Relaxed structures from a DFT study of the reaction Y-O + H2O → Y-OH + H-O of one molecule with one Y-O bond in amorphous Y2Si2O7

They can include metastable forms, forms that only their symmetry keeps from distorting, and reference structures, such as a clean host or a free molecule. Many lattices were held, and may come from another functional. Learned potentials proposed many of the starting structures, and made any amorphous part.

A cell of the film with the gas or its products, at a minimum along the reaction's path (2 H, 71 O, 20 Si and 20 Y atoms), relaxed in r2SCAN+rVV10:
113
Lattice="11.1059 0.0941 0.065 0.0935 11.8725 0.4058 0.0668 0.4114 10.7812" pbc="T T T"
O 9.496 2.736 0.333
O 4.806 3.898 0.646
Si 3.196 4.077 0.618
O 8.617 8.927 0.576
O 8.745 6.17 0.725
O 0.078 7.153 0.747
O 6.977 1.82 1.04
O 2.299 2.774 1.024
Si 8.083 2.988 1.003
O 4.358 10.098 1.01
O 0.71 0.571 1.096
Si 10.345 5.861 1.099
Si 1.066 10.837 1.472
Si 5.171 11.438 1.45
Y 6.384 5.396 1.555
O 2.711 5.283 1.661
Si 3.213 6.869 1.659
O 6.74 11.123 1.695
O 10.922 9.942 1.867
O 4.796 7.022 2.065
Y 8.758 10.496 2.17
O 4.606 0.303 2.443
O 7.977 3.813 2.403
Y 2.431 1.081 2.625
O 10.379 5.527 2.645
O 2.341 7.894 2.554
O 2.225 10.788 2.595
O 9.131 0.701 2.669
Y 0.187 7.626 3.05
Y 6.812 0.937 3.058
O 9.136 8.607 3.277
O 5.292 4.825 3.452
O 7.425 6.492 3.47
O 0.284 2.023 3.595
O 3.377 2.817 3.747
Si 9.984 1.293 3.929
Y 3.063 9.486 4.103
Si 4.786 3.545 4.24
Y 9.039 4.579 4.223
O 1.273 5.902 4.15
Si 8.373 7.581 4.227
O 5.797 2.267 4.441
O 5.229 9.193 4.449
O 7.365 10.868 4.418
Y 5.34 6.887 4.485
O 0.783 9.283 4.486
H 0.239 10.089 4.523
Y 1.486 3.699 4.672
O 8.911 2.243 4.752
O 9.497 6.776 5.069
O 3.277 7.316 5.091
O 2.817 11.688 5.145
Si 6.547 9.758 5.226
O 7.42 8.334 5.339
O 10.404 11.835 5.261
Si 1.938 6.498 5.498
H 0.801 8.424 5.617
O 4.416 3.883 5.781
O 10.726 4.198 5.828
O 7.55 4.443 5.83
Y 4.238 1.616 6.085
O 0.838 7.538 6.171
O 1.988 2.21 6.316
O 2.154 5.165 6.386
O 5.624 6.212 6.586
O 2.576 9.552 6.621
Si 2.372 11.2 6.632
O 6.169 10.158 6.749
Y 7.914 2.419 6.801
Si 10.431 11.39 6.829
O 6.15 0.827 6.968
Si 6.9 5.322 7.039
O 9.941 9.893 7.054
Y 9.812 7.722 7.181
O 0.885 11.448 7.211
O 9.5 0.654 7.325
Si 10.817 4.36 7.423
Y 3.951 5.069 7.65
O 3.415 11.885 7.647
O 8.033 6.246 7.72
Si 2.087 2.419 7.923
O 9.464 3.646 8.011
O 2.984 7.134 8.031
Si 2.464 8.675 8.043
Si 6.381 11.175 8.018
O 3.689 2.79 8.14
O 6.323 4.164 8.082
O 10.818 5.868 8.064
O 0.935 3.575 8.246
O 0.939 8.54 8.696
O 7.869 10.948 8.652
O 7.758 1.645 8.981
O 1.693 1.401 9.11
O 3.342 9.528 9.061
Si 8.769 12.19 9.206
O 5.455 10.812 9.262
Y 8.966 5.235 9.438
O 9.302 7.854 9.386
Y 1.461 6.562 9.706
O 2.888 4.902 9.848
Y 3.347 11.633 9.837
Y 5.91 2.757 9.934
Y 10.772 9.698 10.319
Y 4.941 8.923 10.443
O 9.763 11.708 10.353
O 4.716 1.048 10.631
Y 0.525 2.688 10.59
O 6.736 7.57 10.567
O 7.376 4.429 10.701
Si 8.297 7.971 10.659
O 11.002 5.259 10.759
O 1.538 10.73 10.775
O 3.167 7.626 10.86

A cell of the film after the reaction (2 H, 71 O, 20 Si and 20 Y atoms), relaxed in r2SCAN+rVV10:
113
Lattice="11.1059 0.0941 0.065 0.0935 11.8725 0.4058 0.0668 0.4114 10.7812" pbc="T T T"
O 9.528 2.675 0.42
O 8.623 8.927 0.496
O 4.813 3.909 0.627
Si 3.198 4.071 0.609
O 8.729 6.178 0.707
O 0.067 7.147 0.705
O 2.308 2.765 1.02
Si 8.1 2.98 1.027
O 4.353 10.102 1.036
O 0.722 0.546 1.078
O 6.989 1.815 1.066
Si 10.332 5.859 1.064
Si 1.094 10.815 1.447
Y 6.387 5.399 1.544
Si 5.167 11.439 1.48
Si 3.189 6.863 1.646
O 2.709 5.273 1.654
O 6.734 11.109 1.747
O 10.958 9.902 1.822
O 4.78 7.031 2.034
Y 8.817 10.574 1.979
O 7.975 3.836 2.41
O 4.598 0.304 2.467
Y 2.427 1.068 2.627
O 10.373 5.531 2.61
O 2.317 7.878 2.553
O 2.233 10.77 2.586
O 9.142 0.653 2.707
Y 0.149 7.641 3.03
Y 6.815 0.917 3.101
O 9.087 8.697 3.214
O 5.289 4.826 3.436
O 7.398 6.552 3.447
O 0.293 1.993 3.609
O 3.375 2.817 3.728
Si 9.991 1.271 3.958
O 1.241 5.889 4.149
Y 3.048 9.474 4.111
Si 4.778 3.548 4.227
Y 9.049 4.604 4.209
Si 8.354 7.658 4.175
O 5.795 2.28 4.454
Y 5.322 6.888 4.468
O 5.211 9.181 4.511
O 0.761 9.283 4.483
H 0.221 10.092 4.533
O 7.255 10.974 4.617
Y 1.491 3.686 4.676
O 8.917 2.239 4.758
O 9.516 6.845 4.974
O 3.256 7.3 5.077
O 2.81 11.678 5.145
Si 6.507 9.764 5.32
O 10.407 11.832 5.32
O 7.453 8.379 5.353
Si 1.915 6.488 5.488
H 0.797 8.42 5.623
O 4.39 3.894 5.763
O 10.715 4.193 5.821
O 7.546 4.429 5.802
Y 4.256 1.619 6.09
O 0.83 7.537 6.173
O 1.996 2.201 6.316
O 2.134 5.165 6.392
O 5.617 6.203 6.554
O 2.588 9.544 6.621
Si 2.393 11.194 6.639
Y 7.921 2.41 6.797
O 6.126 10.069 6.869
Si 10.461 11.395 6.886
O 6.155 0.804 6.979
Si 6.895 5.316 7.001
Y 9.787 7.725 7.128
O 9.982 9.901 7.156
O 0.919 11.451 7.248
O 9.542 0.662 7.392
Si 10.812 4.359 7.416
Y 3.951 5.07 7.638
O 8.033 6.256 7.649
O 3.451 11.875 7.644
Si 2.092 2.422 7.921
O 9.457 3.651 8.012
O 10.805 5.875 8.034
O 3.012 7.126 8.027
Si 2.506 8.67 8.046
O 3.695 2.794 8.133
O 6.34 4.174 8.073
Si 6.379 11.162 8.062
O 0.929 3.573 8.238
O 0.985 8.536 8.702
O 7.885 10.955 8.666
O 7.759 1.652 8.996
O 3.395 9.53 9.049
O 1.706 1.404 9.108
Si 8.769 12.198 9.239
O 9.294 7.807 9.343
O 5.485 10.843 9.342
Y 8.933 5.272 9.392
Y 1.451 6.544 9.674
O 2.88 4.891 9.841
Y 3.373 11.642 9.838
Y 5.926 2.756 9.955
Y 10.799 9.677 10.269
O 9.714 11.708 10.435
O 6.731 7.558 10.527
Y 4.936 8.918 10.478
Y 0.532 2.687 10.591
Si 8.291 7.962 10.615
O 4.726 1.056 10.66
O 7.412 4.409 10.702
O 10.967 5.25 10.72
O 1.556 10.725 10.739
O 3.137 7.628 10.849

A cell of the film with the gas or its products, at a minimum along the reaction's path (2 H, 71 O, 20 Si and 20 Y atoms), relaxed in r2SCAN+rVV10:
113
Lattice="11.3825 -0.0127 -0.055 -0.011 11.2241 0.1663 -0.0553 0.1671 11.233" pbc="T T T"
Si 3.139 1.022 0.002
O 5.779 5.299 0.106
Si 7.391 5.551 0.244
O 8 4.027 0.259
O 1.528 6.492 0.29
Si 1.225 8.112 0.324
O 3.001 2.595 0.375
O 8.663 9.295 0.437
Y 9.992 3.04 0.572
O 10.997 8.313 0.581
Si 0.333 5.452 0.848
O 0.032 0.905 1.213
O 0.729 3.948 1.209
O 2.157 8.999 1.218
O 3.229 0.174 1.362
O 5.439 2.602 1.553
Y 4.492 9.511 1.559
O 4.266 7.161 1.75
O 6.139 11.086 1.666
O 7.76 6.065 1.761
Y 8.388 11.034 2.02
O 11.074 6.214 2.07
Si 5.835 1.222 2.319
Y 9.275 7.558 2.276
Y 2.296 3.03 2.52
Y 7.098 3.995 2.555
O 9.516 3.265 2.73
Y 1.399 10.494 2.732
O 10.31 9.636 2.803
O 7.306 1.662 2.913
O 2.756 5.223 2.856
Si 4.097 6.156 2.987
O 7.742 9.151 3.186
O 5.34 5.203 3.374
O 3.435 9.609 3.498
O 5.007 0.82 3.652
O 1.382 8.072 3.813
O 9.27 0.394 3.907
O 2.296 0.944 3.853
O 0.669 3.482 3.902
Si 10.453 3.557 4.044
Y 0.931 5.913 4.014
Si 10.178 10.316 4.285
O 3.768 2.951 4.389
O 10.266 5.153 4.418
O 3.82 7.07 4.412
Si 2.831 8.437 4.404
Si 3.734 1.328 4.527
O 8.507 7.105 4.508
O 7.273 3.877 4.731
Si 7.963 8.602 4.691
O 0.306 10.549 4.785
Y 7.907 1.759 5.091
O 9.877 2.811 5.389
O 9.296 9.426 5.399
Y 5.11 4.311 5.454
O 6.636 8.858 5.603
Y 8.671 5.244 5.846
O 2.882 8.946 5.938
O 3.79 0.75 6.022
O 1.246 6.122 6.108
O 6.931 0.215 6.33
O 6.206 6.059 6.38
Y 1.719 10.945 6.378
O 6.007 2.66 6.828
Y 4.366 7.618 6.872
Si 6.715 9.899 6.889
O 11.278 0.696 7.028
O 3.819 5.231 7.056
Si 0.688 5.53 7.448
O 8.419 3.453 7.465
O 10.541 4.969 7.475
O 0.724 9.301 7.626
Y 10.479 2.526 7.747
O 5.303 9.723 7.68
O 8.209 6.364 7.784
O 7.923 9.361 7.812
Y 9.988 10.268 7.784
Y 5.002 0.775 8.019
Si 6.945 3.244 8.002
Si 6.63 6.096 7.95
O 1.557 4.279 8.06
O 2.58 0.593 8.186
H 2.755 1.592 8.22
Si 3.207 4.352 8.274
O 3.796 2.848 8.399
O 8.982 0.952 8.526
O 0.565 6.799 8.543
O 2.992 7.753 8.533
O 6.356 4.628 8.648
Si 1.453 8.214 8.566
O 5.724 7.166 8.739
H 2.14 0.414 9.07
Y 9.779 6.44 9.214
O 6.79 2.277 9.32
O 9.788 8.658 9.435
Si 7.878 1.02 9.733
O 3.562 4.999 9.725
Y 6.937 8.88 9.831
O 6.828 11.042 9.755
O 11.002 2.236 9.996
O 1.298 8.82 10.057
O 4.356 1.059 10.259
O 7.931 6.806 10.449
O 10.691 10.804 10.417
O 1.703 0.631 10.481
Y 4.897 3.385 10.61
Y 4.128 6.921 10.654
Si 0.136 0.931 10.839
Si 9.998 9.403 10.845
O 10.491 5.343 10.915
O 5.118 8.806 10.925
O 8.513 1.324 11.202

A cell of the film after the reaction (2 H, 71 O, 20 Si and 20 Y atoms), relaxed in r2SCAN+rVV10:
113
Lattice="11.3825 -0.0127 -0.055 -0.011 11.2241 0.1663 -0.0553 0.1671 11.233" pbc="T T T"
O 8.586 1.136 -0.012
O 5.759 5.379 0.158
O 1.51 6.477 0.245
O 7.918 4.047 0.28
Si 7.371 5.605 0.303
Si 1.227 8.105 0.306
O 3.128 2.664 0.442
O 8.7 9.358 0.448
O 10.994 8.304 0.533
Y 9.961 3.056 0.575
Si 0.311 5.465 0.851
O 3.235 0.1 1.109
O 0.123 0.954 1.148
O 0.705 3.952 1.164
O 2.136 8.957 1.246
Y 4.481 9.505 1.524
O 5.53 2.615 1.624
O 4.272 7.172 1.74
O 6.16 11.087 1.671
O 7.791 6.076 1.813
Y 8.43 11.044 2.039
O 11.11 6.235 2.095
Y 9.321 7.597 2.24
Si 5.884 1.205 2.36
Y 2.3 3.096 2.495
Y 7.136 4.009 2.623
Y 1.41 10.551 2.669
O 9.518 3.274 2.752
O 10.396 9.677 2.79
O 2.755 5.275 2.884
O 7.348 1.629 2.964
Si 4.111 6.188 2.996
O 7.833 9.151 3.167
O 5.35 5.221 3.385
O 3.417 9.656 3.474
O 2.333 1.045 3.601
O 5.008 0.803 3.651
O 1.385 8.072 3.84
O 9.338 0.4 3.922
O 0.681 3.535 3.894
Si 10.472 3.564 4.061
Y 0.925 5.937 4.062
Si 10.273 10.337 4.286
Si 3.692 1.335 4.447
O 3.774 2.958 4.357
O 3.85 7.12 4.407
Si 2.834 8.477 4.391
O 10.249 5.145 4.457
O 8.553 7.105 4.512
Si 8.043 8.612 4.677
O 7.257 3.84 4.785
O 0.392 10.606 4.792
Y 7.978 1.741 5.118
O 9.948 2.774 5.399
O 9.378 9.429 5.383
Y 5.088 4.273 5.453
O 6.703 8.877 5.55
O 3.682 0.739 5.936
Y 8.644 5.266 5.868
O 2.901 8.948 5.936
O 1.158 6.147 6.174
O 6.909 0.226 6.303
O 6.154 6.035 6.408
Y 1.748 10.888 6.528
Si 6.755 9.896 6.846
Y 4.339 7.609 6.87
O 5.8 2.672 6.989
O 3.751 5.124 7.021
O -0.024 0.727 7.205
O 8.329 3.346 7.338
O 10.434 4.989 7.519
Si 0.571 5.583 7.511
O 0.641 9.208 7.593
O 5.367 9.632 7.646
Y 10.438 2.526 7.753
O 8.158 6.387 7.809
O 7.956 9.378 7.783
Y 10.01 10.26 7.778
Y 4.841 0.643 7.962
Si 6.904 3.204 8.025
Si 6.589 6.075 7.973
O 3.288 2.679 8.087
Si 3.086 4.333 8.248
O 1.439 4.391 8.205
O 2.9 10.88 8.419
O 8.981 0.914 8.534
O 2.917 7.596 8.502
H 2.585 2.193 8.556
O 0.451 6.832 8.614
Si 1.42 8.194 8.565
O 6.4 4.614 8.701
O 5.665 7.124 8.763
Y 9.706 6.493 9.267
H 2.415 10.932 9.256
O 6.893 2.325 9.401
O 9.763 8.714 9.44
Si 7.885 1.003 9.748
O 3.685 4.809 9.67
Y 6.882 8.9 9.78
O 6.801 11.052 9.767
O 10.912 2.306 9.984
O 4.387 1.309 10.12
O 1.361 8.841 10.05
O 1.736 0.936 10.267
O 10.787 10.831 10.408
O 7.89 6.874 10.511
Y 4.085 6.889 10.614
Si 0.184 1.02 10.764
Y 5.136 3.419 10.752
Si 10.019 9.466 10.838
O 5.053 8.787 10.87
O 10.41 5.388 10.972
Si 3.112 1.307 11.122

A cell of the film with the gas or its products, at a minimum along the reaction's path (2 H, 71 O, 20 Si and 20 Y atoms), relaxed in r2SCAN+rVV10:
113
Lattice="11.3825 -0.0127 -0.055 -0.011 11.2241 0.1663 -0.0553 0.1671 11.233" pbc="T T T"
O 5.766 5.386 0.093
O 7.97 4.095 0.244
Si 7.382 5.63 0.221
O 2.968 2.704 0.284
O 1.493 6.579 0.274
Si 1.173 8.193 0.288
O 8.627 9.39 0.423
Y 9.979 3.109 0.546
O 10.945 8.379 0.554
Si 0.304 5.535 0.839
O 0.136 0.998 1.134
O 0.707 4.028 1.172
O 2.097 9.11 1.161
O 3.14 0.285 1.275
Y 4.412 9.623 1.487
O 5.343 2.692 1.596
O 7.761 6.149 1.733
O 4.246 7.262 1.712
O 6.042 11.178 1.734
Y 8.3 11.117 2.01
O 11.058 6.29 2.072
Y 9.268 7.65 2.253
Si 5.754 1.325 2.38
Y 2.295 3.108 2.45
Y 7.08 4.077 2.53
O 9.506 3.314 2.709
Y 1.359 10.622 2.697
O 2.74 5.314 2.798
O 10.307 9.75 2.772
O 7.249 1.758 2.915
Si 4.079 6.245 2.943
O 7.738 9.22 3.164
O 5.324 5.295 3.336
O 3.392 9.701 3.443
O 4.958 0.97 3.753
O 2.267 1.059 3.799
O 0.666 3.551 3.848
O 1.353 8.137 3.793
O 9.214 0.471 3.88
Si 10.454 3.596 4.021
Y 0.924 5.968 4.006
Si 10.153 10.415 4.259
O 3.676 3.096 4.42
O 10.262 5.187 4.418
O 3.803 7.157 4.369
Si 2.805 8.523 4.356
O 8.513 7.189 4.494
Si 3.636 1.479 4.57
O 7.277 3.983 4.699
Si 7.954 8.682 4.674
O 0.271 10.67 4.789
Y 7.875 1.858 5.091
O 9.908 2.814 5.361
Y 5.101 4.41 5.423
O 9.281 9.516 5.376
O 6.621 8.944 5.573
Y 8.666 5.332 5.824
O 2.877 9.021 5.895
O 3.617 0.925 6.089
O 1.23 6.18 6.107
O 6.88 0.306 6.306
O 6.203 6.15 6.355
Y 1.683 10.952 6.419
O 6.005 2.759 6.767
Y 4.359 7.679 6.824
Si 6.68 9.989 6.863
O 3.813 5.315 7.04
O 0.002 0.743 7.214
O 8.413 3.507 7.405
Si 0.698 5.543 7.439
O 10.541 5.009 7.475
O 0.599 9.235 7.539
O 5.277 9.78 7.649
Y 10.49 2.587 7.726
O 8.209 6.456 7.757
O 7.892 9.451 7.782
Y 9.96 10.318 7.762
Si 6.629 6.182 7.927
Y 4.909 0.918 8.011
Si 6.938 3.32 7.958
O 1.579 4.283 8.011
Si 3.227 4.404 8.257
O 3.914 2.955 8.432
O 8.974 1.014 8.493
O 2.974 7.933 8.498
Si 1.389 8.238 8.524
O 2.912 10.789 8.528
O 6.378 4.71 8.619
O 0.603 6.779 8.576
O 5.703 7.237 8.711
H 3.27 9.893 8.723
Y 9.772 6.519 9.197
O 6.792 2.351 9.275
H 2.351 11.101 9.302
O 9.741 8.746 9.42
Si 7.869 1.094 9.703
O 3.533 5.101 9.698
Y 6.902 8.963 9.792
O 6.821 11.114 9.757
O 10.962 2.328 9.963
O 1.216 8.878 10.005
O 4.369 1.139 10.244
O 1.716 0.76 10.275
O 7.908 6.879 10.413
O 10.687 10.882 10.404
Y 4.893 3.473 10.584
Y 4.113 6.989 10.643
Si 0.165 1.019 10.751
O 5.043 8.917 10.848
Si 9.959 9.498 10.829
O 10.447 5.435 10.918
Si 3.042 1.302 11.139
O 8.493 1.399 11.182

A cell of the film with the gas or its products, at a minimum along the reaction's path (2 H, 71 O, 20 Si and 20 Y atoms), relaxed in r2SCAN+rVV10:
113
Lattice="11.3825 -0.0127 -0.055 -0.011 11.2241 0.1663 -0.0553 0.1671 11.233" pbc="T T T"
Si 2.777 1.173 0.092
O 3.167 2.72 0.127
O 5.759 5.47 0.079
O 7.889 4.099 0.177
Si 7.379 5.669 0.188
O 1.535 6.651 0.319
Si 1.232 8.278 0.292
O 8.647 9.371 0.376
Y 9.919 3.169 0.529
O 11.001 8.456 0.541
Si 0.346 5.577 0.848
O 10.914 0.983 1.02
O 0.765 4.048 1.09
O 2.111 9.278 1.141
Y 4.453 9.649 1.385
O 5.435 2.696 1.546
O 2.518 0.836 1.641
O 6.096 11.194 1.644
O 7.802 6.144 1.694
O 4.228 7.301 1.675
Y 8.441 11.157 1.957
O 11.114 6.31 2.101
Y 9.295 7.658 2.205
Si 5.821 1.316 2.324
Y 2.335 3.122 2.393
Y 7.114 4.094 2.523
O 9.494 3.404 2.699
O 2.766 5.331 2.786
O 10.349 9.715 2.831
O 7.284 1.742 2.924
Si 4.108 6.266 2.894
Y 1.304 10.528 2.906
O 7.763 9.219 3.102
O 5.343 5.294 3.266
O 3.483 9.692 3.363
O 4.886 0.902 3.579
O 0.688 3.533 3.769
O 1.446 8.175 3.797
O 9.223 0.434 3.916
Si 10.486 3.62 3.995
Y 0.987 5.993 4.035
O 2.192 0.812 4.184
O 3.664 3.002 4.31
O 3.869 7.15 4.346
Si 2.926 8.542 4.327
Si 10.118 10.351 4.328
O 8.46 7.124 4.398
Si 3.66 1.388 4.54
O 10.342 5.201 4.452
Si 7.919 8.625 4.599
O 7.279 3.97 4.676
O 0.187 10.551 4.986
Y 7.901 1.847 5.093
O 9.931 2.82 5.319
Y 5.073 4.372 5.351
O 9.214 9.418 5.362
O 6.609 8.882 5.53
Y 8.672 5.315 5.781
O 2.988 9.059 5.854
O 3.84 0.906 6.056
O 1.328 6.086 6.141
O 6.857 0.263 6.226
O 6.184 6.098 6.331
Y 1.804 10.986 6.493
O 5.971 2.752 6.713
Y 4.403 7.697 6.824
Si 6.729 9.943 6.806
O 3.862 5.069 7.036
O 0.05 0.755 7.277
O 8.379 3.479 7.334
O 10.598 4.962 7.483
Si 0.77 5.486 7.486
O 0.685 9.206 7.536
O 5.346 9.705 7.623
Y 10.461 2.572 7.682
O 8.221 6.42 7.707
O 7.951 9.458 7.741
Y 10.058 10.289 7.73
Y 4.953 0.826 7.875
Si 6.905 3.301 7.902
Si 6.64 6.147 7.891
O 1.621 4.213 8.093
Si 3.282 4.256 8.314
O 8.898 0.976 8.404
O 3.006 7.755 8.463
Si 1.465 8.212 8.523
O 2.938 11.091 8.539
O 3.98 2.807 8.623
O 6.398 4.687 8.614
O 0.628 6.758 8.584
O 5.731 7.207 8.681
H 2.217 0.266 8.882
O 6.732 2.328 9.213
Y 9.798 6.465 9.154
O 9.796 8.665 9.375
Si 7.802 1.061 9.621
O 3.62 5.064 9.69
Y 6.91 8.945 9.716
O 6.698 11.118 9.674
O 10.751 2.391 9.914
O 1.336 8.879 9.996
H 3.592 11.064 10.097
O 10.59 10.862 10.236
O 1.439 0.92 10.419
O 7.925 6.88 10.362
Y 5.075 3.584 10.6
Y 4.072 7.01 10.56
Si 11.232 1.04 10.678
O 3.909 0.316 10.763
O 5.114 8.863 10.836
Si 9.963 9.458 10.762
O 10.442 5.516 10.967
O 8.372 1.391 11.102

A cell of the film after the reaction (2 H, 71 O, 20 Si and 20 Y atoms), relaxed in r2SCAN+rVV10:
113
Lattice="11.3825 -0.0127 -0.055 -0.011 11.2241 0.1663 -0.0553 0.1671 11.233" pbc="T T T"
O 5.757 5.417 0.065
O 7.941 4.099 0.209
Si 7.373 5.643 0.215
O 1.486 6.538 0.236
O 3.075 2.615 0.273
Si 1.2 8.159 0.285
O 8.659 9.385 0.416
Y 9.951 3.098 0.503
O 10.976 8.377 0.552
Si 0.29 5.513 0.799
O 0.099 0.965 1.11
O 0.696 3.996 1.087
O 3.232 0.126 1.202
O 2.137 9.015 1.199
O 5.453 2.668 1.485
Y 4.479 9.51 1.604
O 6.099 11.161 1.598
O 7.758 6.136 1.732
O 4.251 7.224 1.704
O 11.059 6.255 2.044
Y 8.366 11.102 1.999
Y 9.284 7.629 2.242
Si 5.804 1.289 2.276
Y 2.26 3.143 2.389
Y 7.086 4.058 2.517
O 9.487 3.305 2.67
Y 1.352 10.577 2.655
O 2.712 5.316 2.785
O 10.308 9.735 2.77
O 7.258 1.709 2.91
Si 4.062 6.222 2.938
O 7.74 9.215 3.148
O 5.311 5.272 3.313
O 2.255 1.131 3.529
O 3.343 9.691 3.5
O 4.92 0.877 3.566
O 0.643 3.561 3.805
O 1.312 8.104 3.802
O 9.248 0.469 3.879
Si 10.432 3.594 3.983
Y 0.899 5.948 4.009
O 3.731 3.058 4.28
Si 10.193 10.415 4.258
Si 3.614 1.44 4.359
O 10.227 5.184 4.376
O 3.78 7.136 4.359
Si 2.756 8.486 4.381
O 8.537 7.181 4.477
O 7.259 3.956 4.683
Si 7.986 8.677 4.656
O 0.323 10.671 4.744
Y 7.883 1.838 5.08
O 9.893 2.828 5.332
Y 5.068 4.387 5.394
O 9.309 9.511 5.367
O 6.661 8.919 5.561
Y 8.652 5.3 5.807
O 3.574 0.868 5.858
O 2.825 8.949 5.924
O 1.212 6.106 6.111
O 6.829 0.289 6.253
O 6.164 6.13 6.346
Y 1.684 10.899 6.486
O 5.93 2.737 6.745
Si 6.68 9.971 6.838
Y 4.335 7.679 6.856
O 3.802 5.212 7.04
O 11.289 0.708 7.087
O 8.357 3.432 7.345
O 10.518 4.967 7.48
Si 0.678 5.513 7.463
O 0.589 9.201 7.564
O 5.278 9.739 7.603
Y 10.444 2.55 7.707
O 8.183 6.419 7.742
Y 4.73 0.848 7.762
O 7.881 9.482 7.798
Y 9.961 10.285 7.764
Si 6.887 3.268 7.929
Si 6.602 6.15 7.911
O 1.557 4.263 8.063
Si 3.208 4.35 8.284
O 2.854 11.011 8.33
O 8.919 0.957 8.503
O 3.88 2.89 8.502
O 2.953 7.747 8.504
Si 1.412 8.213 8.535
O 6.358 4.672 8.6
O 0.558 6.771 8.569
O 5.703 7.213 8.72
Y 9.752 6.502 9.176
H 2.353 11.129 9.154
O 6.78 2.34 9.278
O 9.744 8.716 9.419
Si 7.838 1.079 9.718
O 3.549 5.072 9.711
Y 6.905 8.947 9.797
O 10.948 2.303 9.931
O 6.75 11.116 9.892
O 1.273 8.863 10.014
O 4.445 1.018 10.229
O 1.724 0.774 10.3
O 7.909 6.894 10.418
O 10.71 10.858 10.36
H 5.207 0.427 10.478
Y 4.972 3.535 10.556
Y 4.083 7.02 10.589
Si 0.162 1.006 10.73
Si 9.986 9.479 10.816
O 10.412 5.425 10.9
O 5.084 8.914 10.904
Si 3.051 1.219 11.152
O 8.494 1.408 11.18

A cell of the film with the gas or its products, at a minimum along the reaction's path (2 H, 71 O, 20 Si and 20 Y atoms), relaxed in r2SCAN+rVV10:
113
Lattice="11.1059 0.0941 0.065 0.0935 11.8725 0.4058 0.0668 0.4114 10.7812" pbc="T T T"
O 9.456 2.844 0.54
O 8.761 6.099 0.478
Si 3.231 4.046 0.662
O 8.592 8.772 0.721
O 2.249 2.757 0.85
O 11.139 7.257 0.793
O 4.799 3.75 0.892
O 7.02 1.692 0.968
Si 7.944 3.004 0.997
O 0.715 0.491 1.084
Si 10.303 5.884 1.063
O 4.18 10.052 1.168
Y 6.199 5.345 1.491
Si 5.08 11.356 1.502
Si 1.015 10.746 1.558
O 2.646 5.232 1.696
Si 3.017 6.834 1.79
O 6.637 11.019 1.812
O 10.88 9.832 1.948
O 4.629 7.032 2.091
Y 8.74 10.54 2.06
O 7.689 3.856 2.377
O 4.554 0.312 2.453
Y 2.416 1.041 2.571
O 10.136 5.689 2.635
O 9.135 0.582 2.818
O 2.156 7.795 2.779
O 2.038 10.659 2.807
Y 6.65 0.959 2.986
Y 11.072 7.674 3.283
O 0.483 1.83 3.549
O 3.236 2.906 3.524
O 7.331 6.673 3.542
O 9.057 8.805 3.494
O 5.271 4.838 3.555
Si 10.057 1.395 3.871
O 1.18 5.63 4.077
Si 4.569 3.56 4.208
Y 8.742 4.771 4.167
Y 2.919 9.346 4.302
O 9.23 2.692 4.385
Si 8.233 7.766 4.378
O 5.578 2.275 4.463
Y 5.282 6.886 4.526
O 5.047 9.239 4.692
O 7.082 11.069 4.673
Y 1.464 3.542 4.75
O 2.824 11.605 5.136
O 9.326 6.847 5.162
O 3.237 7.038 5.179
O 10.122 0.535 5.287
Si 1.723 6.484 5.34
H 7.413 0.308 5.388
H 6.865 1.835 5.395
O 0.746 7.799 5.427
O 7.282 8.497 5.5
Si 6.345 9.881 5.455
O 4.007 3.903 5.71
O 7.444 1.19 5.876
O 10.719 4.079 6.079
O 7.658 4.164 6.074
Y 4.415 1.665 6.402
O 2.017 2.218 6.5
O 1.678 5.312 6.52
O 5.724 6.087 6.492
O 2.61 9.501 6.63
Si 2.446 11.173 6.632
Y 9.146 2.514 6.723
O 9.865 9.968 6.884
Si 10.485 11.416 6.946
O 6.028 10.427 6.956
Si 6.9 5.159 7.143
Y 9.949 7.825 7.2
O 0.956 11.335 7.18
Si 0.255 4.523 7.45
Y 3.905 5.122 7.654
O 3.447 11.838 7.681
O 9.853 0.529 7.761
O 5.714 0.901 7.949
O 8.077 6.015 7.854
Si 2.211 2.478 8.087
O 2.953 7.139 8.066
Si 2.418 8.668 8.068
O 6.011 4.245 8.171
O 10.893 6.033 8.202
O 3.809 2.77 8.29
O 10.265 3.556 8.402
O 1.493 3.921 8.449
Si 6.274 11.209 8.393
O 0.843 8.517 8.588
O 7.848 11.144 8.774
O 8.065 1.9 8.949
Si 8.72 0.421 8.989
O 1.656 1.411 9.141
O 3.258 9.499 9.126
O 9.143 8.153 9.271
Y 9.078 4.989 9.484
O 5.503 10.493 9.578
Y 5.928 2.555 9.706
Y 1.512 6.52 9.787
O 3.221 5.124 9.941
Y 3.3 11.573 9.886
Y 10.707 9.625 10.402
Y 0.422 2.657 10.581
O 7.29 4.366 10.626
O 6.646 7.546 10.629
Si 8.211 7.957 10.588
O 4.68 0.939 10.658
Y 4.785 8.795 10.667
O 9.559 11.691 10.693
O 1.481 10.669 10.842
O 11.084 5.22 10.861
O 2.884 7.738 11.041
